Relaxed structures: Pm-3m KHgF3(100) on Pm-3m BaSnO3(100)

4 cells of KHgF3(100) on 5 of BaSnO3(100), with [001] along [012]; the film is strained by +2.2% and +2.2% in the plane and −1.4% along its normal. The learned potential PET-MAD placed the film on the substrate, for up to three pairs of terminations. DFT then relaxed up to 6 Å on each side of the interface, with the rest of the substrate held and the rest of the film rigid, and the same atoms of each slab alone.

The interface (25 Ba, 60 F, 20 Hg, 20 K, 75 O and 25 Sn atoms), relaxed in r2SCAN+rVV10:
225
Lattice="4.1233 8.2465 0 -8.2465 4.1233 0 0 0 53.76" pbc="T T F"
O -2.065 2.06 6.872
O -6.188 6.183 6.872
O -2.065 6.183 6.872
O 2.059 6.183 6.872
O -2.065 10.307 6.872
Ba -8.245 4.122 6.996
Ba -4.122 4.122 6.996
Ba 0.001 4.122 6.996
Ba -4.122 8.245 6.996
Ba 0.001 8.245 6.996
Sn -2.063 2.059 8.911
O 0 2.06 8.932
O -6.184 4.122 8.932
O -2.061 4.122 8.932
Sn -6.186 6.183 8.911
O -4.123 6.183 8.932
Sn -2.063 6.183 8.911
O 0 6.183 8.932
Sn 2.061 6.183 8.911
O -6.184 8.245 8.932
O -2.061 8.245 8.932
O 2.062 8.245 8.932
O -4.123 10.307 8.932
Sn -2.063 10.306 8.911
O 0 10.307 8.932
O -2.063 2.062 10.982
Ba -4.126 4.12 11.011
Ba -0.003 4.12 11.011
O -6.186 6.185 10.982
O -2.063 6.185 10.982
O 2.061 6.185 10.982
Ba -4.126 8.244 11.011
Ba -0.002 8.244 11.011
Ba 4.121 8.244 11.011
O -2.063 10.309 10.982
O -4.123 2.062 13.045
Sn -2.062 2.062 13.045
O 0 2.062 13.045
O -6.185 4.123 13.045
O -2.062 4.123 13.045
O 2.062 4.123 13.045
Sn -6.185 6.185 13.045
O -4.123 6.185 13.045
Sn -2.062 6.185 13.045
O 0 6.185 13.045
Sn 2.062 6.185 13.045
O -2.062 8.247 13.045
O 2.062 8.246 13.045
O -4.123 10.308 13.045
Sn -2.062 10.308 13.045
Ba 0 0 15.107
O -2.062 2.062 15.107
Ba -4.123 4.123 15.107
Ba 0 4.123 15.107
O -6.185 6.185 15.107
O -2.062 6.185 15.107
O 2.062 6.185 15.107
Ba -4.123 8.246 15.107
Ba 0 8.246 15.107
O -2.062 10.308 15.107
O -4.123 2.062 17.168
Sn -2.062 2.062 17.168
O 0 2.062 17.168
O -6.185 4.123 17.168
O -2.062 4.123 17.168
O 2.062 4.123 17.168
Sn -6.185 6.185 17.168
O -4.123 6.185 17.168
Sn -2.062 6.185 17.168
O 0 6.185 17.168
Sn 2.062 6.185 17.168
O -2.062 8.247 17.168
O 2.062 8.246 17.168
O -4.123 10.308 17.168
Sn -2.062 10.308 17.168
Ba 0 0 19.23
O -2.062 2.062 19.23
Ba -4.123 4.123 19.23
Ba 0 4.123 19.23
O -6.185 6.185 19.23
O -2.062 6.185 19.23
O 2.062 6.185 19.23
Ba -4.123 8.246 19.23
Ba 0 8.246 19.23
O -2.062 10.308 19.23
O -0.004 2.047 21.234
O -4.125 10.328 21.249
O -4.119 2.061 21.349
Sn -2.054 2.064 21.291
O -6.165 4.11 21.302
O -2.067 4.125 21.283
Sn -6.192 6.179 21.283
O -4.125 6.201 21.296
Sn -2.057 6.189 21.285
O 0.007 6.172 21.286
Sn 2.065 6.188 21.287
O -6.183 8.248 21.288
O -2.05 8.247 21.26
O 2.04 8.255 21.304
Sn -2.067 10.302 21.296
Ba -4.107 4.147 23.335
Ba 0.022 4.112 23.344
O -6.287 6.187 23.318
O -2.034 6.212 23.341
O 2.139 6.196 23.349
Ba -4.152 8.249 23.322
Ba 0.006 8.229 23.349
O -1.914 2.118 23.38
O -2.204 10.2 23.372
Ba -4.128 12.358 23.361
O -4.114 2.073 25.162
O -6.194 4.182 25.155
O -0.065 6.13 25.228
O -4.047 6.254 25.152
O -6.177 8.208 25.179
Sn -2.108 1.972 25.406
Sn 1.958 6.088 25.405
Sn -6.067 6.192 25.374
Sn -2.061 6.234 25.404
O 2.064 8.176 25.37
Sn -2.014 10.429 25.405
O -0.012 2.182 25.648
O -2.275 4.114 25.657
O -1.834 8.349 25.653
O -4.131 10.434 25.651
F -5.818 6.082 27.343
Hg -0.486 8.351 27.322
F -2.31 1.913 27.398
F 1.826 5.872 27.368
F -2.103 6.356 27.427
F -1.806 10.697 27.39
Hg -4.404 11.704 27.353
Hg -3.379 4.229 27.471
Hg 0.157 3.076 27.617
F 0.048 0.844 28.724
F 0.953 8.038 28.722
F -1.36 4.032 28.886
F -4.111 4.54 29.357
F -4.653 10.56 29.443
F 1.31 3.393 29.451
K -4.208 7.897 29.501
F -1.596 8.801 29.468
K 0.265 5.816 29.822
K -6.321 3.389 29.901
K -2.049 1.653 30.036
F 0.02 0.564 31.614
F -4.103 2.626 31.614
Hg 1.051 2.626 31.614
F -1.011 3.657 31.614
Hg -3.072 4.687 31.614
F 2.082 4.687 31.614
F -5.134 5.718 31.614
F -2.042 6.749 31.614
Hg 3.112 6.749 31.614
F 1.051 7.78 31.614
Hg -1.011 8.811 31.614
F -3.072 9.841 31.614
K -2.042 1.595 33.839
F 1.051 2.626 33.839
K -6.165 3.656 33.839
F -3.072 4.687 33.839
K 0.02 5.718 33.839
F 3.112 6.749 33.839
K -4.103 7.78 33.839
F -1.011 8.811 33.839
F 0.02 0.564 36.064
F -4.103 2.626 36.064
Hg 1.051 2.626 36.064
F -1.011 3.657 36.064
Hg -3.072 4.687 36.064
F 2.082 4.687 36.064
F -5.134 5.718 36.064
F -2.042 6.749 36.064
Hg 3.112 6.749 36.064
F 1.051 7.78 36.064
Hg -1.011 8.811 36.064
F -3.072 9.841 36.064
K -2.042 1.595 38.289
F 1.051 2.626 38.289
K -6.165 3.656 38.289
F -3.072 4.687 38.289
K 0.02 5.718 38.289
F 3.112 6.749 38.289
K -4.103 7.78 38.289
F -1.011 8.811 38.289
F 0.02 0.564 40.513
F -4.103 2.626 40.513
Hg 1.051 2.626 40.513
F -1.011 3.657 40.513
Hg -3.072 4.687 40.513
F 2.082 4.687 40.513
F -5.134 5.718 40.513
F -2.042 6.749 40.513
Hg 3.112 6.749 40.513
F 1.051 7.78 40.513
Hg -1.011 8.811 40.513
F -3.072 9.841 40.513
K -2.208 1.292 42.546
K -6.332 3.354 42.546
K -0.147 5.415 42.546
K -4.27 7.477 42.546
F 1.278 3.045 42.707
F -2.845 5.106 42.707
F 3.34 7.168 42.707
F -0.784 9.229 42.707
F -1.173 3.17 44.325
F -5.297 5.232 44.325
F 0.888 7.293 44.325
F -3.235 9.355 44.325
Hg 1.066 2.367 44.839
Hg -3.057 4.428 44.839
Hg 3.128 6.49 44.839
Hg -0.995 8.552 44.839
F -3.849 2.264 45.107
F -7.972 4.325 45.107
F -1.787 6.387 45.107
F -5.91 8.448 45.107
K -1.78 1.293 46.437
K -5.903 3.354 46.437
K 0.282 5.416 46.437
K -3.841 7.478 46.437
F 0.312 2.811 46.851
F -3.811 4.872 46.851
F 2.374 6.934 46.851
F -1.749 8.995 46.851

The strained slab of Pm-3m KHgF3(100) alone (60 F, 20 Hg and 20 K atoms), relaxed in r2SCAN+rVV10:
100
Lattice="4.1233 8.2465 0 -8.2465 4.1233 0 0 0 33.6" pbc="T T F"
F -4.01 3.171 6.826
F -0.579 3.326 6.778
F 2.187 5.205 6.835
F -2.687 9.38 6.895
Hg 1.274 2.719 7.24
Hg -2.812 4.726 7.231
Hg 3.353 6.787 7.225
Hg -0.768 8.894 7.221
F 1.127 8.354 7.642
F -7.857 4.248 7.679
F -1.685 6.325 7.734
F -5.129 6.21 7.772
F 0.583 2.939 9.47
F -3.13 4.109 9.469
F 2.976 6.19 9.466
F -1.354 9.222 9.469
K -5.812 3.661 9.578
K -3.818 8.027 9.553
K -1.867 1.746 9.699
K 0.295 5.61 9.675
F 0.033 0.546 11.633
F -4.09 2.608 11.633
Hg 1.064 2.608 11.633
F -0.998 3.639 11.633
Hg -3.059 4.67 11.633
F 2.095 4.67 11.633
F -5.121 5.7 11.633
F -2.029 6.731 11.633
Hg 3.125 6.731 11.633
F 1.064 7.762 11.633
Hg -0.998 8.793 11.633
F -3.06 9.824 11.633
K -2.029 1.577 13.857
F 1.064 2.608 13.857
K -6.152 3.639 13.857
F -3.059 4.67 13.857
K 0.033 5.7 13.857
F 3.125 6.731 13.857
K -4.09 7.762 13.857
F -0.998 8.793 13.857
F 0.033 0.546 16.082
F -4.09 2.608 16.082
Hg 1.064 2.608 16.082
F -0.998 3.639 16.082
Hg -3.059 4.67 16.082
F 2.095 4.67 16.082
F -5.121 5.7 16.082
F -2.029 6.731 16.082
Hg 3.125 6.731 16.082
F 1.064 7.762 16.082
Hg -0.998 8.793 16.082
F -3.06 9.824 16.082
K -2.029 1.577 18.307
F 1.064 2.608 18.307
K -6.152 3.639 18.307
F -3.059 4.67 18.307
K 0.033 5.7 18.307
F 3.125 6.731 18.307
K -4.09 7.762 18.307
F -0.998 8.793 18.307
F 0.033 0.546 20.532
F -4.09 2.608 20.532
Hg 1.064 2.608 20.532
F -0.998 3.639 20.532
Hg -3.059 4.67 20.532
F 2.095 4.67 20.532
F -5.121 5.7 20.532
F -2.029 6.731 20.532
Hg 3.125 6.731 20.532
F 1.064 7.762 20.532
Hg -0.998 8.793 20.532
F -3.06 9.824 20.532
K -2.196 1.274 22.564
K -6.319 3.336 22.564
K -0.134 5.398 22.564
K -4.257 7.459 22.564
F 1.291 3.027 22.725
F -2.833 5.089 22.725
F 3.352 7.15 22.725
F -0.771 9.212 22.725
F -1.161 3.152 24.343
F -5.284 5.214 24.343
F 0.901 7.276 24.343
F -3.222 9.337 24.343
Hg 1.079 2.349 24.857
Hg -3.044 4.411 24.857
Hg 3.141 6.473 24.857
Hg -0.982 8.534 24.857
F -3.836 2.246 25.125
F -7.959 4.307 25.125
F -1.774 6.369 25.125
F -5.897 8.431 25.125
K -1.767 1.275 26.455
K -5.89 3.337 26.455
K 0.295 5.398 26.455
K -3.828 7.46 26.455
F 0.325 2.793 26.869
F -3.798 4.854 26.869
F 2.387 6.916 26.869
F -1.736 8.978 26.869

The interface (25 Ba, 60 F, 20 Hg, 20 K, 75 O and 25 Sn atoms), relaxed in r2SCAN+rVV10:
225
Lattice="4.1233 8.2465 0 -8.2465 4.1233 0 0 0 53.76" pbc="T T F"
Sn -2.063 2.06 6.781
O -0.001 2.059 6.763
O -6.182 4.122 6.763
O -2.059 4.122 6.763
Sn -6.187 6.184 6.781
O -4.124 6.182 6.763
Sn -2.063 6.184 6.781
O -0.001 6.182 6.763
Sn 2.06 6.184 6.781
O -6.182 8.245 6.763
O -2.059 8.245 6.763
O 2.064 8.245 6.763
O -4.124 10.306 6.763
Sn -2.063 10.307 6.781
O -0.001 10.306 6.763
O -2.062 2.061 8.807
Ba -4.125 4.12 8.754
Ba -0.002 4.12 8.754
O -6.185 6.184 8.807
O -2.062 6.184 8.807
O 2.062 6.184 8.807
Ba -4.125 8.243 8.754
Ba -0.002 8.243 8.754
Ba 4.122 8.243 8.754
O -2.062 10.307 8.807
O -4.123 2.061 10.864
Sn -2.061 2.06 10.869
O 0.001 2.061 10.864
O -6.183 4.122 10.864
O -2.059 4.122 10.864
Sn -6.184 6.183 10.869
O -4.123 6.184 10.864
Sn -2.061 6.183 10.869
O 0.001 6.184 10.864
Sn 2.062 6.183 10.869
O -6.183 8.245 10.864
O -2.059 8.245 10.864
O 2.064 8.245 10.864
O -4.122 10.308 10.864
Sn -2.061 10.306 10.869
Ba 0 0 12.924
O -2.062 2.062 12.924
Ba -4.123 4.123 12.924
Ba 0 4.123 12.924
O -6.185 6.185 12.924
O -2.062 6.185 12.924
O 2.062 6.185 12.924
Ba -4.123 8.246 12.924
Ba 0 8.246 12.924
O -2.062 10.308 12.924
O -4.123 2.062 14.986
Sn -2.062 2.062 14.986
O 0 2.062 14.986
O -6.185 4.123 14.986
O -2.062 4.123 14.986
O 2.062 4.123 14.986
Sn -6.185 6.185 14.986
O -4.123 6.185 14.986
Sn -2.062 6.185 14.986
O 0 6.185 14.986
Sn 2.062 6.185 14.986
O -2.062 8.247 14.986
O 2.062 8.246 14.986
O -4.123 10.308 14.986
Sn -2.062 10.308 14.986
Ba 0 0 17.047
O -2.062 2.062 17.047
Ba -4.123 4.123 17.047
Ba 0 4.123 17.047
O -6.185 6.185 17.047
O -2.062 6.185 17.047
O 2.062 6.185 17.047
Ba -4.123 8.246 17.047
Ba 0 8.246 17.047
O -2.062 10.308 17.047
O -4.123 2.062 19.109
Sn -2.062 2.062 19.109
O 0 2.062 19.109
O -6.185 4.123 19.109
O -2.062 4.123 19.109
O 2.062 4.123 19.109
Sn -6.185 6.185 19.109
O -4.123 6.185 19.109
Sn -2.062 6.185 19.109
O 0 6.185 19.109
Sn 2.062 6.185 19.109
O -2.062 8.247 19.109
O 2.062 8.246 19.109
O -4.123 10.308 19.109
Sn -2.062 10.308 19.109
O -2.033 2.031 21.164
Ba -8.242 4.124 21.156
Ba -4.131 4.123 21.172
Ba 0.001 4.114 21.168
O -6.22 6.221 21.173
O -2.071 6.19 21.156
O 2.105 6.157 21.171
Ba -4.129 8.253 21.185
Ba 0.004 8.253 21.164
O -2.09 10.328 21.169
O 0.022 6.194 23.144
Sn -2.052 2.044 23.227
O -4.108 2.063 23.199
O -6.223 4.132 23.184
O -2.059 4.093 23.174
O -4.157 6.173 23.175
Sn -2.073 6.201 23.185
Sn 2.052 6.168 23.236
O 2.094 8.228 23.228
O -2.065 8.29 23.181
Sn -2.057 10.329 23.236
O 0.014 2.069 23.3
O 2.048 4.122 23.347
Sn -6.182 6.188 23.252
O -4.151 10.283 23.343
O -2.069 6.195 25.14
Ba -0.121 8.253 25.238
Ba -4.122 12.299 25.223
O -2.092 2.013 25.3
Ba -3.942 4.173 25.29
Ba -0.109 4.218 25.284
O -1.965 10.416 25.282
O -6.087 6.073 25.36
O 1.835 6.265 25.372
Ba -3.996 8.163 25.498
F -1.937 4.446 27.216
F -1.869 8.035 27.165
F -4.195 10.36 27.206
Hg 1.716 6.372 27.419
Hg -1.887 2.204 27.451
Hg -6.1 5.893 27.451
Hg -1.95 10.245 27.502
F 1.025 3.983 27.643
F -0.004 0.771 27.682
F 0.758 8.711 27.82
F -4.414 3.393 27.867
F -4.451 7.356 28.021
K -2.342 6.291 28.962
F -5.863 5.271 29.524
F 1.618 6.52 29.5
F -1.452 2.464 29.591
F -2.576 9.614 29.598
K -6.106 8.042 30.007
K -4.094 12.109 29.984
K 0.081 10.116 30.089
Hg -1.003 2.921 31.722
F -3.064 3.952 31.722
Hg -5.126 4.982 31.722
F 0.028 4.983 31.722
F -7.188 6.013 31.722
F -4.095 7.044 31.722
Hg 1.059 7.044 31.722
F -1.003 8.075 31.722
Hg -3.064 9.106 31.722
F 2.09 9.106 31.722
F -5.126 10.137 31.722
F -2.034 11.167 31.722
F -1.003 2.921 33.947
F -5.126 4.982 33.947
K -2.034 6.013 33.947
F 1.059 7.044 33.947
K -6.157 8.075 33.947
F -3.064 9.106 33.947
K 0.028 10.137 33.947
K -4.095 12.198 33.947
Hg -1.003 2.921 36.172
F -3.064 3.952 36.172
Hg -5.126 4.982 36.172
F 0.028 4.983 36.172
F -7.188 6.013 36.172
F -4.095 7.044 36.172
Hg 1.059 7.044 36.172
F -1.003 8.075 36.172
Hg -3.064 9.106 36.172
F 2.09 9.106 36.172
F -5.126 10.137 36.172
F -2.034 11.167 36.172
F -1.003 2.921 38.397
F -5.126 4.982 38.397
K -2.034 6.013 38.397
F 1.059 7.044 38.397
K -6.157 8.075 38.397
F -3.064 9.106 38.397
K 0.028 10.137 38.397
K -4.095 12.198 38.397
Hg -1.003 2.921 40.621
F -3.064 3.952 40.621
Hg -5.126 4.982 40.621
F 0.028 4.983 40.621
F -7.188 6.013 40.621
F -4.095 7.044 40.621
Hg 1.059 7.044 40.621
F -1.003 8.075 40.621
Hg -3.064 9.106 40.621
F 2.09 9.106 40.621
F -5.126 10.137 40.621
F -2.034 11.167 40.621
K -2.2 5.711 42.654
K -6.324 7.772 42.654
K -0.139 9.834 42.654
K -4.262 11.896 42.654
F -0.776 3.34 42.815
F -4.899 5.401 42.815
F 1.286 7.463 42.815
F -2.837 9.525 42.815
F -3.227 3.465 44.433
F -7.35 5.527 44.433
F -1.165 7.589 44.433
F -5.288 9.65 44.433
Hg -0.987 2.662 44.947
Hg -5.111 4.724 44.947
Hg 1.074 6.785 44.947
Hg -3.049 8.847 44.947
F 0.283 4.62 45.215
F -3.841 6.682 45.215
F 2.344 8.744 45.215
F -1.779 10.805 45.215
K -1.771 5.711 46.545
K -5.895 7.773 46.545
K 0.29 9.834 46.545
K -3.833 11.896 46.545
F -1.741 3.106 46.959
F -5.864 5.167 46.959
F 0.321 7.229 46.959
F -3.803 9.291 46.959

The interface (25 Ba, 60 F, 20 Hg, 20 K, 75 O and 25 Sn atoms), relaxed in r2SCAN+rVV10:
225
Lattice="4.1233 8.2465 0 -8.2465 4.1233 0 0 0 53.76" pbc="T T F"
O -2.065 2.06 6.599
O -6.188 6.183 6.599
O -2.065 6.183 6.599
O 2.059 6.183 6.599
O -2.065 10.307 6.599
Ba -8.245 4.122 6.723
Ba -4.122 4.122 6.723
Ba 0.001 4.122 6.723
Ba -4.122 8.245 6.723
Ba 0.001 8.245 6.723
Sn -2.063 2.059 8.638
Sn -6.186 6.183 8.638
Sn -2.063 6.183 8.638
Sn 2.061 6.183 8.638
Sn -2.063 10.306 8.638
O 0 2.06 8.659
O -6.184 4.122 8.659
O -2.061 4.122 8.659
O -4.123 6.183 8.659
O 0 6.183 8.659
O -6.184 8.245 8.659
O -2.061 8.245 8.659
O 2.062 8.245 8.659
O -4.123 10.307 8.659
O 0 10.307 8.659
O -2.063 2.062 10.708
Ba -4.126 4.12 10.737
Ba -0.003 4.12 10.737
O -6.186 6.185 10.708
O -2.063 6.185 10.708
O 2.061 6.185 10.708
Ba -4.126 8.244 10.737
Ba -0.002 8.244 10.737
Ba 4.121 8.244 10.737
O -2.063 10.309 10.708
O -4.123 2.062 12.772
Sn -2.062 2.062 12.772
O 0 2.062 12.772
O -6.185 4.123 12.772
O -2.062 4.123 12.772
O 2.062 4.123 12.772
Sn -6.185 6.185 12.772
O -4.123 6.185 12.772
Sn -2.062 6.185 12.772
O 0 6.185 12.772
Sn 2.062 6.185 12.772
O -2.062 8.247 12.772
O 2.062 8.246 12.772
O -4.123 10.308 12.772
Sn -2.062 10.308 12.772
Ba 0 0 14.833
O -2.062 2.062 14.833
Ba -4.123 4.123 14.833
Ba 0 4.123 14.833
O -6.185 6.185 14.833
O -2.062 6.185 14.833
O 2.062 6.185 14.833
Ba -4.123 8.246 14.833
Ba 0 8.246 14.833
O -2.062 10.308 14.833
O -4.123 2.062 16.895
Sn -2.062 2.062 16.895
O 0 2.062 16.895
O -6.185 4.123 16.895
O -2.062 4.123 16.895
O 2.062 4.123 16.895
Sn -6.185 6.185 16.895
O -4.123 6.185 16.895
Sn -2.062 6.185 16.895
O 0 6.185 16.895
Sn 2.062 6.185 16.895
O -2.062 8.247 16.895
O 2.062 8.246 16.895
O -4.123 10.308 16.895
Sn -2.062 10.308 16.895
Ba 0 0 18.956
O -2.062 2.062 18.956
Ba -4.123 4.123 18.956
Ba 0 4.123 18.956
O -6.185 6.185 18.956
O -2.062 6.185 18.956
O 2.062 6.185 18.956
Ba -4.123 8.246 18.956
Ba 0 8.246 18.956
O -2.062 10.308 18.956
O -4.125 2.067 21.019
Sn -2.06 2.064 21.02
O 0.003 2.065 21.023
O -6.188 4.125 21.022
O -2.059 4.127 21.015
O 2.061 4.127 21.018
Sn -6.184 6.186 21.024
O -4.124 6.185 21.004
Sn -2.064 6.191 21.003
O -0.001 6.19 21.014
Sn 2.062 6.19 21.022
O 2.06 8.25 21.016
O -2.064 8.251 21.004
O -4.127 10.31 21.017
Sn -2.067 10.31 21.016
Ba 0.002 0.013 23.136
O -2.061 2.058 23.078
Ba -4.132 4.121 23.085
Ba 0.009 4.124 23.086
O -6.16 6.199 23.093
O -2.077 6.212 23.051
O 2.057 6.188 23.09
Ba -4.142 8.259 23.099
Ba 0.009 8.256 23.09
O -2.074 10.304 23.075
Sn -2.064 2.042 25.131
O -0.009 2.12 25.085
O -2.103 4.146 25.099
O 2.057 4.146 25.13
O -6.135 4.153 25.136
Sn -2.075 6.193 25.061
O 2.018 8.232 25.111
O -4.098 10.261 25.134
Sn -2.061 10.332 25.117
O -0.01 10.307 25.079
Sn -6.209 6.206 25.161
O -4.129 6.229 25.214
O -0.016 6.167 25.185
Sn 2.092 6.196 25.152
O -2.043 8.233 25.188
K -0.119 4.074 26.919
K -4.175 4.138 26.981
K 0.072 8.162 27.019
K -4.009 8.341 27.135
F -2.191 2.156 27.167
F -1.87 10.252 27.211
F -2.118 6.039 27.306
F 2.079 6.126 27.28
F -6.211 6.478 27.318
Hg 3.072 7.543 29.252
F -1.768 8.196 29.275
Hg -0.871 10.162 29.32
Hg 1.765 3.646 29.438
Hg -2.355 5.85 29.398
F 1.143 8.333 29.435
F -0.296 4.393 29.495
F -3.871 3.72 29.634
F -4.433 7.05 29.616
F -3.159 11.255 29.561
F 2.451 5.576 30.455
F 1.189 2.88 31.498
F -2.116 5.729 31.464
F 3.312 8.37 31.509
F -1.236 10 31.529
K -1.508 2.72 31.669
K -6.228 4.485 31.72
K 0.485 6.866 31.724
K -3.644 8.814 31.676
F 0.288 1.577 33.663
F -3.835 3.638 33.663
Hg 1.319 3.638 33.663
F -0.743 4.669 33.663
Hg -2.804 5.7 33.663
F 2.35 5.7 33.663
F -4.866 6.731 33.663
F -1.774 7.762 33.663
Hg 3.381 7.761 33.663
F 1.319 8.792 33.663
Hg -0.743 9.823 33.663
F -2.804 10.854 33.663
K -1.774 2.607 35.887
F 1.319 3.638 35.887
K -5.897 4.669 35.887
F -2.804 5.7 35.887
K 0.288 6.731 35.887
F 3.381 7.761 35.887
K -3.835 8.792 35.887
F -0.743 9.823 35.887
F 0.288 1.577 38.112
F -3.835 3.638 38.112
Hg 1.319 3.638 38.112
F -0.743 4.669 38.112
Hg -2.804 5.7 38.112
F 2.35 5.7 38.112
F -4.866 6.731 38.112
F -1.774 7.762 38.112
Hg 3.381 7.761 38.112
F 1.319 8.792 38.112
Hg -0.743 9.823 38.112
F -2.804 10.854 38.112
K -1.774 2.607 40.337
F 1.319 3.638 40.337
K -5.897 4.669 40.337
F -2.804 5.7 40.337
K 0.288 6.731 40.337
F 3.381 7.761 40.337
K -3.835 8.792 40.337
F -0.743 9.823 40.337
F 0.288 1.577 42.562
F -3.835 3.638 42.562
Hg 1.319 3.638 42.562
F -0.743 4.669 42.562
Hg -2.804 5.7 42.562
F 2.35 5.7 42.562
F -4.866 6.731 42.562
F -1.774 7.762 42.562
Hg 3.381 7.761 42.562
F 1.319 8.792 42.562
Hg -0.743 9.823 42.562
F -2.804 10.854 42.562
F 1.313 3.632 44.767
F -2.811 5.693 44.767
F 3.374 7.755 44.767
F -0.749 9.817 44.767
K -1.776 2.609 44.913
K -5.899 4.671 44.913
K 0.286 6.732 44.913
K -3.838 8.794 44.913
F 0.272 1.582 46.898
F -3.851 3.644 46.898
F -0.758 4.669 46.897
F 2.334 5.705 46.898
F -4.881 6.731 46.897
F -1.789 7.767 46.898
F 1.304 8.792 46.897
F -2.819 10.854 46.897
Hg 1.306 3.645 47.017
Hg -2.818 5.707 47.017
Hg 3.367 7.769 47.017
Hg -0.756 9.83 47.017

The strained slab of Pm-3m KHgF3(100) alone (60 F, 20 Hg and 20 K atoms), relaxed in r2SCAN+rVV10:
100
Lattice="4.1233 8.2465 0 -8.2465 4.1233 0 0 0 33.6" pbc="T T F"
F -3.386 5.163 7.008
F 2.794 7.215 7.008
F -6.163 7.667 7.007
F 0.034 9.735 7.011
K -1.989 2.972 7.378
K -5.958 5.078 7.379
K 0.225 7.145 7.381
K -4.057 9.146 7.377
F -2.68 11.209 8.643
F -0.055 1.78 8.659
F -0.615 5.032 8.656
F -2.111 7.971 8.657
Hg 1.333 3.735 9.012
Hg -2.898 5.765 9.013
Hg 3.287 7.82 9.01
Hg -0.726 9.926 9.013
F -3.436 3.498 9.619
F 2.744 5.555 9.62
F -5.122 6.368 9.621
F 1.069 8.437 9.628
F 0.671 3.777 11.102
F -2.404 6.196 11.103
F 3.791 8.242 11.101
F -1.387 9.975 11.102
K -1.645 2.423 11.258
K -5.921 4.455 11.28
K 0.259 6.507 11.268
K -3.704 8.628 11.267
F 0.26 1.605 13.272
F -3.864 3.666 13.272
Hg 1.291 3.666 13.272
F -0.771 4.697 13.272
Hg -2.833 5.728 13.272
F 2.321 5.728 13.272
F -4.894 6.759 13.272
F -1.802 7.79 13.272
Hg 3.352 7.79 13.272
F 1.291 8.82 13.272
Hg -0.771 9.851 13.272
F -2.833 10.882 13.272
K -1.802 2.635 15.497
F 1.291 3.666 15.497
K -5.925 4.697 15.497
F -2.833 5.728 15.497
K 0.26 6.759 15.497
F 3.352 7.79 15.497
K -3.863 8.82 15.497
F -0.771 9.851 15.497
F 0.26 1.605 17.721
F -3.864 3.666 17.721
Hg 1.291 3.666 17.721
F -0.771 4.697 17.721
Hg -2.833 5.728 17.721
F 2.321 5.728 17.721
F -4.894 6.759 17.721
F -1.802 7.79 17.721
Hg 3.352 7.79 17.721
F 1.291 8.82 17.721
Hg -0.771 9.851 17.721
F -2.833 10.882 17.721
K -1.802 2.635 19.946
F 1.291 3.666 19.946
K -5.925 4.697 19.946
F -2.833 5.728 19.946
K 0.26 6.759 19.946
F 3.352 7.79 19.946
K -3.863 8.82 19.946
F -0.771 9.851 19.946
F 0.26 1.605 22.171
F -3.864 3.666 22.171
Hg 1.291 3.666 22.171
F -0.771 4.697 22.171
Hg -2.833 5.728 22.171
F 2.321 5.728 22.171
F -4.894 6.759 22.171
F -1.802 7.79 22.171
Hg 3.352 7.79 22.171
F 1.291 8.82 22.171
Hg -0.771 9.851 22.171
F -2.833 10.882 22.171
F 1.284 3.66 24.376
F -2.839 5.721 24.376
F 3.346 7.783 24.376
F -0.777 9.845 24.376
K -1.804 2.637 24.522
K -5.927 4.699 24.522
K 0.257 6.761 24.522
K -3.866 8.822 24.522
F 0.244 1.61 26.507
F -3.879 3.672 26.507
F -0.786 4.697 26.506
F 2.305 5.733 26.507
F -4.909 6.759 26.506
F -1.818 7.795 26.507
F 1.276 8.82 26.506
F -2.848 10.882 26.506
Hg 1.278 3.673 26.626
Hg -2.846 5.735 26.626
Hg 3.339 7.797 26.626
Hg -0.784 9.858 26.626
